Relaxed crystal structures

Pt3Be2 (P-3m1), relaxed in r2SCAN:
{"group": "P-3m1", "cell": {"a": 3.883, "c": 4.867}, "sites": [["Pt", "1a", 0, 0, 0], ["Pt", "2d", "1/3", "2/3", 0.3345], ["Be", "2d", "1/3", "2/3", 0.8202]]}

Sc3Pt2 (P-3m1), relaxed in r2SCAN:
{"group": "P-3m1", "cell": {"a": 4.558, "c": 5.641}, "sites": [["Sc", "1a", 0, 0, 0], ["Sc", "2d", "1/3", "2/3", 0.3412], ["Pt", "2d", "1/3", "2/3", 0.8319]]}

Pt3Zn2 (P-3m1), relaxed in r2SCAN:
{"group": "P-3m1", "cell": {"a": 4.163, "c": 5.164}, "sites": [["Pt", "1a", 0, 0, 0], ["Pt", "2d", "1/3", "2/3", 0.3383], ["Zn", "2d", "1/3", "2/3", 0.8252]]}
